Relaxed structures: amorphous Al0.9Tm0.1O1.5 on 4H-SiC

The learned potential PET-MAD made the insulator by melting and quenching. DFT then relaxed each cell, the stacks only partly.

A periodic stack with two interfaces, and hydrogen caps where the channel is cut (Al40C120H24O78Si120Tm4), relaxed in r2SCAN:
386
Lattice="9.2284 5.328 0 -9.2284 5.328 0 0 0 44.2825" pbc="T T T"
Si -6.189 5.35 0.02
Si 6.122 5.3 0.011
Si 9.159 5.345 0.007
Si -1.544 8.028 0.037
Si -4.655 2.689 0.063
C 1.509 4.468 0.506
C -3.109 7.09 0.527
C -3.086 1.787 0.551
C -0.019 1.794 0.633
C 3.035 1.784 0.641
C 4.588 4.431 0.643
C -1.567 4.459 0.617
C 1.504 9.763 0.564
C 7.649 4.45 0.685
C -4.653 4.453 0.658
C -0.008 7.131 0.653
C 3.061 7.108 0.651
Si -3.072 1.775 2.492
Si -0.002 1.78 2.508
Si 3.067 1.778 2.516
Si -4.619 4.444 2.53
Si -1.543 4.444 2.508
Si 1.532 4.444 2.473
Si 4.61 4.436 2.518
Si 7.683 4.442 2.535
Si -3.083 7.098 2.482
Si 0.004 7.11 2.523
Si 3.07 7.103 2.525
Si 1.531 9.763 2.49
C -1.538 0.888 3.142
C 1.538 0.888 3.142
C -6.152 3.552 3.142
C -3.076 3.552 3.142
C 0 3.552 3.142
C 3.076 3.552 3.142
C 6.152 3.552 3.142
C -4.614 6.216 3.142
C -1.538 6.216 3.142
C 1.538 6.216 3.142
C 4.614 6.216 3.142
C 0 8.88 3.142
Si -1.538 0.888 5.036
Si 1.538 0.888 5.036
Si -6.152 3.552 5.036
Si -3.076 3.552 5.036
Si 0 3.552 5.036
Si 3.076 3.552 5.036
Si 6.152 3.552 5.036
Si -4.614 6.216 5.036
Si -1.538 6.216 5.036
Si 1.538 6.216 5.036
Si 4.614 6.216 5.036
Si 0 8.88 5.036
C -3.076 1.776 5.666
C 0 1.776 5.666
C 3.076 1.776 5.666
C -7.69 4.44 5.666
C -4.614 4.44 5.666
C -1.538 4.44 5.666
C 1.538 4.44 5.666
C 4.614 4.44 5.666
C 7.69 4.44 5.666
C -3.076 7.104 5.666
C 0 7.104 5.666
C 3.076 7.104 5.666
Si -3.076 1.776 7.554
Si 0 1.776 7.554
Si 3.076 1.776 7.554
Si -7.69 4.44 7.554
Si -4.614 4.44 7.554
Si -1.538 4.44 7.554
Si 1.538 4.44 7.554
Si 4.614 4.44 7.554
Si 7.69 4.44 7.554
Si -3.076 7.104 7.554
Si 0 7.104 7.554
Si 3.076 7.104 7.554
C 0 0 8.178
C -4.614 2.664 8.178
C -1.538 2.664 8.178
C 1.538 2.664 8.178
C 4.614 2.664 8.178
C -6.152 5.328 8.178
C -3.076 5.328 8.178
C 0 5.328 8.178
C 3.076 5.328 8.178
C 6.152 5.328 8.178
C -1.538 7.992 8.178
C 1.538 7.992 8.178
Si 0 0 10.071
Si -4.614 2.664 10.071
Si -1.538 2.664 10.071
Si 1.538 2.664 10.071
Si 4.614 2.664 10.071
Si -6.152 5.328 10.071
Si -3.076 5.328 10.071
Si 0 5.328 10.071
Si 3.076 5.328 10.071
Si 6.152 5.328 10.071
Si -1.538 7.992 10.071
Si 1.538 7.992 10.071
C -3.076 1.776 10.702
C 0 1.776 10.702
C 3.076 1.776 10.702
C -7.69 4.44 10.702
C -4.614 4.44 10.702
C -1.538 4.44 10.702
C 1.538 4.44 10.702
C 4.614 4.44 10.702
C 7.69 4.44 10.702
C -3.076 7.104 10.702
C 0 7.104 10.702
C 3.076 7.104 10.702
H -3.076 1.776 11.772
H 0 1.776 11.772
H 3.076 1.776 11.772
H -7.69 4.44 11.772
H -4.614 4.44 11.772
H -1.538 4.44 11.772
H 1.538 4.44 11.772
H 4.614 4.44 11.772
H 7.69 4.44 11.772
H -3.076 7.104 11.772
H 0 7.104 11.772
H 3.076 7.104 11.772
H -3.076 1.776 15.632
H 0 1.776 15.632
H 3.076 1.776 15.632
H -7.69 4.44 15.632
H -4.614 4.44 15.632
H -1.538 4.44 15.632
H 1.538 4.44 15.632
H 4.614 4.44 15.632
H 7.69 4.44 15.632
H -3.076 7.104 15.632
H 0 7.104 15.632
H 3.076 7.104 15.632
C -3.076 1.776 16.702
C 0 1.776 16.702
C 3.076 1.776 16.702
C -7.69 4.44 16.702
C -4.614 4.44 16.702
C -1.538 4.44 16.702
C 1.538 4.44 16.702
C 4.614 4.44 16.702
C 7.69 4.44 16.702
C -3.076 7.104 16.702
C 0 7.104 16.702
C 3.076 7.104 16.702
Si 0 0 17.333
Si -4.614 2.664 17.333
Si -1.538 2.664 17.333
Si 1.538 2.664 17.333
Si 4.614 2.664 17.333
Si -6.152 5.328 17.333
Si -3.076 5.328 17.333
Si 0 5.328 17.333
Si 3.076 5.328 17.333
Si 6.152 5.328 17.333
Si -1.538 7.992 17.333
Si 1.538 7.992 17.333
C 0 0 19.227
C -4.614 2.664 19.227
C -1.538 2.664 19.227
C 1.538 2.664 19.227
C 4.614 2.664 19.227
C -6.152 5.328 19.227
C -3.076 5.328 19.227
C 0 5.328 19.227
C 3.076 5.328 19.227
C 6.152 5.328 19.227
C -1.538 7.992 19.227
C 1.538 7.992 19.227
Si -3.076 1.776 19.85
Si 0 1.776 19.85
Si 3.076 1.776 19.85
Si -7.69 4.44 19.85
Si -4.614 4.44 19.85
Si -1.538 4.44 19.85
Si 1.538 4.44 19.85
Si 4.614 4.44 19.85
Si 7.69 4.44 19.85
Si -3.076 7.104 19.85
Si 0 7.104 19.85
Si 3.076 7.104 19.85
C -3.076 1.776 21.738
C 0 1.776 21.738
C 3.076 1.776 21.738
C -7.69 4.44 21.738
C -4.614 4.44 21.738
C -1.538 4.44 21.738
C 1.538 4.44 21.738
C 4.614 4.44 21.738
C 7.69 4.44 21.738
C -3.076 7.104 21.738
C 0 7.104 21.738
C 3.076 7.104 21.738
Si -1.538 0.888 22.368
Si 1.538 0.888 22.368
Si -6.152 3.552 22.368
Si -3.076 3.552 22.368
Si 0 3.552 22.368
Si 3.076 3.552 22.368
Si 6.152 3.552 22.368
Si -4.614 6.216 22.368
Si -1.538 6.216 22.368
Si 1.538 6.216 22.368
Si 4.614 6.216 22.368
Si 0 8.88 22.368
C -1.538 0.888 24.262
C 1.538 0.888 24.262
C -6.152 3.552 24.262
C -3.076 3.552 24.262
C 0 3.552 24.262
C 3.076 3.552 24.262
C 6.152 3.552 24.262
C -4.614 6.216 24.262
C -1.538 6.216 24.262
C 1.538 6.216 24.262
C 4.614 6.216 24.262
C 0 8.88 24.262
Si 0.008 1.777 24.869
Si -4.618 4.427 24.909
Si -1.539 4.434 24.909
Si 1.546 4.446 24.903
Si 4.615 4.441 24.894
Si -6.144 7.101 24.884
Si -3.063 7.106 24.895
Si -0.001 7.1 24.897
Si 3.079 7.097 24.919
Si 6.154 7.097 24.882
Si -1.528 9.762 24.89
Si 1.545 9.763 24.904
C 0.047 1.777 26.73
C -4.608 4.396 26.819
C -1.536 4.412 26.833
C 1.569 4.449 26.805
C 4.641 4.435 26.791
C -6.109 7.095 26.762
C -3.028 7.107 26.791
C 0.015 7.08 26.776
C 3.096 7.078 26.834
C 6.178 7.069 26.758
C 1.569 9.744 26.808
C -1.489 9.751 26.784
Si -1.498 2.599 27.371
Si 1.58 2.673 27.354
Si -9.176 5.341 27.373
Si -6.131 5.319 27.423
Si -3.089 5.334 27.399
Si 0.015 5.314 27.426
Si 6.202 5.295 27.36
Si -4.567 7.989 27.375
Si 1.546 7.951 27.446
Si 3.113 5.31 27.489
Si 4.647 7.921 27.456
Si -1.473 7.983 27.451
O 0.095 0.209 29.01
O -1.514 2.386 29.005
O 1.667 2.679 28.991
O 6.32 5.237 29.041
O -3.289 5.389 29.027
O -0.021 5.362 29.047
O -4.466 8.012 29.034
O -6.155 5.497 29.081
O 4.778 7.716 29.098
O 1.427 7.859 29.051
O -1.385 8.074 29.132
O 3.261 5.24 29.152
Al 1.767 1.17 29.941
Al 7.763 6.124 30
Al -4.511 6.393 30.141
Al 0.124 7.721 30.192
Tm -2.884 3.6 30.306
Al 6.273 3.656 30.28
Al 4.675 6.24 30.308
Al 3.19 3.668 30.371
Al 0.265 4.851 30.664
O 3.205 1.874 30.88
O 4.745 4.503 30.986
O 7.732 4.55 31.05
O 6.368 6.853 31.111
O -3.104 7.398 31.067
O 0.444 1.094 31.211
O 1.683 4.058 31.312
O -0.979 3.822 31.372
O -4.047 5.054 31.417
O 0.06 6.429 31.484
O 1.034 8.742 31.489
O 3.925 7.239 31.699
Al 0.01 10.147 31.915
Al -3.056 6.239 32.346
Al 2.414 7.849 32.328
Tm 0.315 2.76 32.691
Tm 5.652 7.194 33.273
O -1.718 5.792 33.389
Al 0.081 6.213 33.438
O 1.96 6.436 33.383
O -4.372 6.611 33.404
O -6.553 3.806 33.584
O 0.13 10.498 33.575
O -1.524 2.231 33.746
Al -5.164 4.989 33.853
O -3.723 3.936 34.025
O 2.872 3.646 34.265
O 0.17 4.442 34.322
Al 0.965 9.261 34.426
Al 2.982 5.474 34.479
O -0.057 7.758 34.479
Al -1.988 4.445 34.649
Al -5.134 7.653 34.565
O 4.586 6.074 34.923
O -6.013 6.123 34.974
Al -1.165 1.701 35.448
Al 1.478 3.644 35.598
O 0.624 2.002 35.654
O -3.864 8.157 35.718
O 7.144 5.629 35.936
O -1.89 3.221 36.044
O -7.929 4.594 35.996
O 2.043 5.36 36.002
O -2.286 5.665 36.018
Tm -1.584 7.614 36.21
Al -7.162 6.281 36.297
Al 5.532 5.827 36.608
O 2.718 2.663 36.729
Al 4.413 2.951 37.188
Al -2.206 4.412 37.328
Al 1.904 6.397 37.408
O 0.581 7.551 37.358
Al 1.878 9.191 37.476
O 4.516 4.615 37.71
O -6.323 5.392 37.698
O 5.598 7.027 37.816
O 3.015 7.821 37.761
O -0.7 4.806 38.038
O -3.795 4.352 38.282
O -4.186 7.215 38.44
O -1.725 7.986 38.372
Al -4.632 2.759 38.65
O 1.941 5.184 38.713
Al -4.939 5.663 38.748
O 0.75 9.665 38.7
Al -0.1 8.093 39.023
Al 3.541 4.692 39.254
Al 0.25 5.03 39.429
Al -2.832 7.5 39.69
Al -8.874 5.281 40.099
O 0.426 6.712 40.107
O -5.2 3.115 40.364
O 3.429 3.363 40.415
O 4.266 5.793 40.408
O 1.381 1.292 40.523
O -5.159 5.848 40.482
O -2.135 6.076 40.486
O -1.123 0.8 40.555
O -0.314 3.851 40.622
O 6.175 3.646 40.666
O -0.292 8.983 40.715
Al 2.93 1.818 41.379
Al -0.086 2.154 41.434
Al 3.643 7.004 41.549
Al 4.679 4.244 41.574
Al 7.554 4.587 41.61
Al -1.58 4.78 41.615
Al -4.864 4.488 41.656
Al -0.014 7.404 41.736
O 1.491 2.498 42.59
O 4.306 2.743 42.629
O -1.351 2.918 42.607
O -3.212 4.933 42.579
O 6.079 5.098 42.645
O 3.383 5.5 42.634
O -0.359 5.689 42.634
O 1.573 7.723 42.583
O -4.832 2.832 42.7
O -6.064 5.419 42.661
O 8.906 5.426 42.702
O -1.358 8.185 42.703
Si -1.523 2.697 44.241
Si 1.507 2.651 44.232
Si -3.13 5.274 44.247
Si 1.54 7.966 44.244
Si 4.543 2.665 44.263
Si -0.067 5.398 44.266
Si 3.096 5.357 44.262

A periodic stack with two interfaces, and hydrogen caps where the channel is cut (Al40C120H24O78Si120Tm4), relaxed in r2SCAN:
386
Lattice="9.2284 5.328 0 -9.2284 5.328 0 0 0 44.5011" pbc="T T T"
Si -4.58 7.95 0
Si -1.524 7.982 0.022
Si -1.506 2.665 0.085
Si -6.134 5.305 0.061
Si -3.056 5.3 0.05
Si 0.039 5.334 0.065
C 1.587 4.431 0.544
C -3.051 1.778 0.633
C 0.041 1.791 0.641
C -4.586 4.432 0.646
C 4.638 4.419 0.575
C -6.129 7.105 0.628
C -3.052 7.091 0.633
C 0.008 7.102 0.649
C 3.071 7.123 0.595
C -1.52 9.772 0.553
C 1.525 9.765 0.623
C -1.508 4.443 0.662
Si -3.074 1.774 2.511
Si 0.012 1.776 2.523
Si 3.078 1.782 2.517
Si -4.608 4.433 2.523
Si -1.536 4.44 2.54
Si 1.553 4.435 2.489
Si 4.617 4.436 2.484
Si 7.693 4.442 2.488
Si -3.074 7.103 2.526
Si 0.003 7.106 2.53
Si 3.073 7.108 2.491
Si 1.532 9.762 2.51
C -1.538 0.888 3.142
C 1.538 0.888 3.142
C -6.152 3.552 3.142
C -3.076 3.552 3.142
C 0 3.552 3.142
C 3.076 3.552 3.142
C 6.152 3.552 3.142
C -4.614 6.216 3.142
C -1.538 6.216 3.142
C 1.538 6.216 3.142
C 4.614 6.216 3.142
C 0 8.88 3.142
Si -1.538 0.888 5.036
Si 1.538 0.888 5.036
Si -6.152 3.552 5.036
Si -3.076 3.552 5.036
Si 0 3.552 5.036
Si 3.076 3.552 5.036
Si 6.152 3.552 5.036
Si -4.614 6.216 5.036
Si -1.538 6.216 5.036
Si 1.538 6.216 5.036
Si 4.614 6.216 5.036
Si 0 8.88 5.036
C -3.076 1.776 5.666
C 0 1.776 5.666
C 3.076 1.776 5.666
C -7.69 4.44 5.666
C -4.614 4.44 5.666
C -1.538 4.44 5.666
C 1.538 4.44 5.666
C 4.614 4.44 5.666
C 7.69 4.44 5.666
C -3.076 7.104 5.666
C 0 7.104 5.666
C 3.076 7.104 5.666
Si -3.076 1.776 7.554
Si 0 1.776 7.554
Si 3.076 1.776 7.554
Si -7.69 4.44 7.554
Si -4.614 4.44 7.554
Si -1.538 4.44 7.554
Si 1.538 4.44 7.554
Si 4.614 4.44 7.554
Si 7.69 4.44 7.554
Si -3.076 7.104 7.554
Si 0 7.104 7.554
Si 3.076 7.104 7.554
C 0 0 8.178
C -4.614 2.664 8.178
C -1.538 2.664 8.178
C 1.538 2.664 8.178
C 4.614 2.664 8.178
C -6.152 5.328 8.178
C -3.076 5.328 8.178
C 0 5.328 8.178
C 3.076 5.328 8.178
C 6.152 5.328 8.178
C -1.538 7.992 8.178
C 1.538 7.992 8.178
Si 0 0 10.071
Si -4.614 2.664 10.071
Si -1.538 2.664 10.071
Si 1.538 2.664 10.071
Si 4.614 2.664 10.071
Si -6.152 5.328 10.071
Si -3.076 5.328 10.071
Si 0 5.328 10.071
Si 3.076 5.328 10.071
Si 6.152 5.328 10.071
Si -1.538 7.992 10.071
Si 1.538 7.992 10.071
C -3.076 1.776 10.702
C 0 1.776 10.702
C 3.076 1.776 10.702
C -7.69 4.44 10.702
C -4.614 4.44 10.702
C -1.538 4.44 10.702
C 1.538 4.44 10.702
C 4.614 4.44 10.702
C 7.69 4.44 10.702
C -3.076 7.104 10.702
C 0 7.104 10.702
C 3.076 7.104 10.702
H -3.076 1.776 11.772
H 0 1.776 11.772
H 3.076 1.776 11.772
H -7.69 4.44 11.772
H -4.614 4.44 11.772
H -1.538 4.44 11.772
H 1.538 4.44 11.772
H 4.614 4.44 11.772
H 7.69 4.44 11.772
H -3.076 7.104 11.772
H 0 7.104 11.772
H 3.076 7.104 11.772
H -3.076 1.776 15.632
H 0 1.776 15.632
H 3.076 1.776 15.632
H -7.69 4.44 15.632
H -4.614 4.44 15.632
H -1.538 4.44 15.632
H 1.538 4.44 15.632
H 4.614 4.44 15.632
H 7.69 4.44 15.632
H -3.076 7.104 15.632
H 0 7.104 15.632
H 3.076 7.104 15.632
C -3.076 1.776 16.702
C 0 1.776 16.702
C 3.076 1.776 16.702
C -7.69 4.44 16.702
C -4.614 4.44 16.702
C -1.538 4.44 16.702
C 1.538 4.44 16.702
C 4.614 4.44 16.702
C 7.69 4.44 16.702
C -3.076 7.104 16.702
C 0 7.104 16.702
C 3.076 7.104 16.702
Si 0 0 17.333
Si -4.614 2.664 17.333
Si -1.538 2.664 17.333
Si 1.538 2.664 17.333
Si 4.614 2.664 17.333
Si -6.152 5.328 17.333
Si -3.076 5.328 17.333
Si 0 5.328 17.333
Si 3.076 5.328 17.333
Si 6.152 5.328 17.333
Si -1.538 7.992 17.333
Si 1.538 7.992 17.333
C 0 0 19.227
C -4.614 2.664 19.227
C -1.538 2.664 19.227
C 1.538 2.664 19.227
C 4.614 2.664 19.227
C -6.152 5.328 19.227
C -3.076 5.328 19.227
C 0 5.328 19.227
C 3.076 5.328 19.227
C 6.152 5.328 19.227
C -1.538 7.992 19.227
C 1.538 7.992 19.227
Si -3.076 1.776 19.85
Si 0 1.776 19.85
Si 3.076 1.776 19.85
Si -7.69 4.44 19.85
Si -4.614 4.44 19.85
Si -1.538 4.44 19.85
Si 1.538 4.44 19.85
Si 4.614 4.44 19.85
Si 7.69 4.44 19.85
Si -3.076 7.104 19.85
Si 0 7.104 19.85
Si 3.076 7.104 19.85
C -3.076 1.776 21.738
C 0 1.776 21.738
C 3.076 1.776 21.738
C -7.69 4.44 21.738
C -4.614 4.44 21.738
C -1.538 4.44 21.738
C 1.538 4.44 21.738
C 4.614 4.44 21.738
C 7.69 4.44 21.738
C -3.076 7.104 21.738
C 0 7.104 21.738
C 3.076 7.104 21.738
Si -1.538 0.888 22.369
Si 1.538 0.888 22.369
Si -6.152 3.552 22.369
Si -3.076 3.552 22.369
Si 0 3.552 22.369
Si 3.076 3.552 22.369
Si 6.152 3.552 22.369
Si -4.614 6.216 22.369
Si -1.538 6.216 22.369
Si 1.538 6.216 22.369
Si 4.614 6.216 22.369
Si 0 8.88 22.369
C -1.538 0.888 24.262
C 1.538 0.888 24.262
C -6.152 3.552 24.262
C -3.076 3.552 24.262
C 0 3.552 24.262
C 3.076 3.552 24.262
C 6.152 3.552 24.262
C -4.614 6.216 24.262
C -1.538 6.216 24.262
C 1.538 6.216 24.262
C 4.614 6.216 24.262
C 0 8.88 24.262
Si -3.073 1.783 24.913
Si -0.001 1.775 24.901
Si -4.623 4.434 24.931
Si -1.547 4.429 24.904
Si 1.539 4.442 24.862
Si 4.619 4.447 24.887
Si 7.692 4.442 24.903
Si -6.15 7.101 24.875
Si -3.08 7.102 24.875
Si -0.013 7.098 24.891
Si 3.062 7.105 24.898
Si 1.539 9.755 24.915
C 1.531 4.44 26.726
C -6.149 7.105 26.746
C -3.103 7.101 26.742
C -3.084 1.792 26.816
C 0.003 1.781 26.816
C -1.569 4.41 26.816
C 4.619 4.464 26.783
C 7.688 4.451 26.801
C -0.066 7.072 26.776
C 3.015 7.096 26.781
C 1.526 9.733 26.807
C -4.647 4.423 26.853
Si 1.57 2.675 27.318
Si 4.607 2.678 27.324
Si -9.206 5.317 27.434
Si -3.109 5.328 27.433
Si -0.025 5.287 27.363
Si 3.055 5.329 27.351
Si 6.163 5.356 27.444
Si -1.592 7.997 27.384
Si -1.545 2.648 27.468
Si -6.191 5.336 27.473
Si 1.451 7.946 27.455
Si 4.55 7.954 27.462
O 4.656 2.744 29.003
O 1.687 2.794 29.002
O 0.087 5.068 29.003
O 3.043 5.231 29.031
O -6.334 5.54 29.05
O -3.083 5.531 29.032
O 4.421 7.706 29.04
O -1.797 8.06 29.038
O -9.146 5.34 29.065
O 6.214 5.487 29.078
O 1.138 7.745 29.061
O -1.377 2.583 29.207
Al -3.147 7.096 29.764
Al 0.233 3.363 29.972
Al 3.3 3.566 29.988
Al 0.984 6.232 30.188
Al 4.054 6.466 30.25
Al -7.387 6.181 30.323
Al 6.996 6.524 30.256
Tm -0.383 9.128 30.493
O 3.089 2.085 31.029
O 0.435 1.924 31.095
O 1.121 4.515 31.079
O 4.135 4.757 31.113
O -0.424 6.879 31.08
O 2.506 7.021 31.079
O -7.623 4.63 31.249
O 5.569 7.098 31.236
O 7.841 5.522 31.48
O -3.347 7.105 31.463
Al 2.117 8.474 32.02
Al -4.867 7.129 32.228
Al -0.346 1.254 32.613
Al 1.022 4.328 32.833
Al 3.996 4.817 32.84
Al -0.754 6.812 32.799
O 0.493 8.232 32.881
Al -3.506 2.156 32.95
O -1.697 2.388 33.208
O -0.584 5.004 33.261
O 4.058 3.16 33.408
O 2.365 5.351 33.368
O -5.747 6.045 33.383
O 3.159 8.375 33.471
O 1.215 2.769 33.566
O -3.682 3.821 33.72
O 4.789 6.152 33.73
O 0.136 0.219 33.987
Al -1.916 4.028 33.988
O -1.908 7.118 34.021
Al 2.727 2.175 34.168
Al 2.833 6.772 34.348
Al -5.334 4.62 34.431
Al 0.703 8.953 34.509
O 1.274 7.267 35.146
O -7.096 4.431 35.378
Al -1.982 7.905 35.534
O -0.778 9.203 35.531
Al -0.539 0.381 35.667
O -1.833 4.07 35.81
O -4.64 5.527 35.766
O 3.318 6.094 35.928
O 6.988 6.277 35.922
O -0.081 2.194 36.027
O 2.813 2.465 35.961
O -3.623 8.366 36.035
Tm 5.191 5.224 36.338
O 0.873 4.894 36.486
Al -1.738 2.459 36.621
Al 1.28 3.134 36.602
Al -4.754 7.038 36.563
Al -0.87 5.255 36.722
Al 1.809 6.5 36.756
O -1.453 6.869 36.879
Al -7.569 4.39 37.052
O -9.026 5.39 37.384
O 1.389 8.079 37.635
O 4.976 6.89 37.845
O -6.728 5.435 38.195
O 4.778 4.331 38.336
O -4.58 6.852 38.331
O -1.837 2.528 38.413
O 0.992 2.736 38.353
O -0.842 5.01 38.478
Al 1.021 0.98 38.71
O 2.412 6.124 38.701
Al 4.109 5.799 39.001
Al -3.569 2.581 39.086
Al -0.466 3.457 39.121
Tm -1.57 6.918 39.125
O -3.868 4.249 39.321
Al -5.321 5.212 39.308
Al 1.804 7.673 39.314
Al 4.648 2.939 39.416
O 2.783 8.918 39.987
O 0.296 7.595 40.274
O 0.552 0.884 40.405
O 4.939 6.651 40.352
O -3.141 7.782 40.369
O 3.468 3.513 40.539
O -5.879 6.166 40.688
O -0.51 3.361 40.839
O -1.511 5.98 41.058
Tm -7.437 4.622 41.545
Al 3.228 2.273 41.712
Al 0.017 1.877 41.858
Al -2.934 6.955 41.941
Al -1.351 4.464 42.034
Al -0.088 7.03 41.952
Al 4.722 6.343 42.099
O 1.645 2.487 42.73
O 0.058 0.286 42.833
O 3.3 5.499 42.791
O 6.079 5.466 42.817
O -4.5 7.656 42.823
O -1.549 7.795 42.843
O 1.216 8.019 42.818
O -1.289 2.818 42.94
O -2.881 5.303 42.886
O -0.013 5.418 42.895
O 4.677 7.925 42.866
O -6.15 5.296 42.979
Si 6.166 5.343 44.428
Si 3.132 5.361 44.401
Si 0.018 0.042 44.468
Si 1.585 2.638 44.458
Si -4.594 2.674 44.476
Si 1.516 7.998 44.474
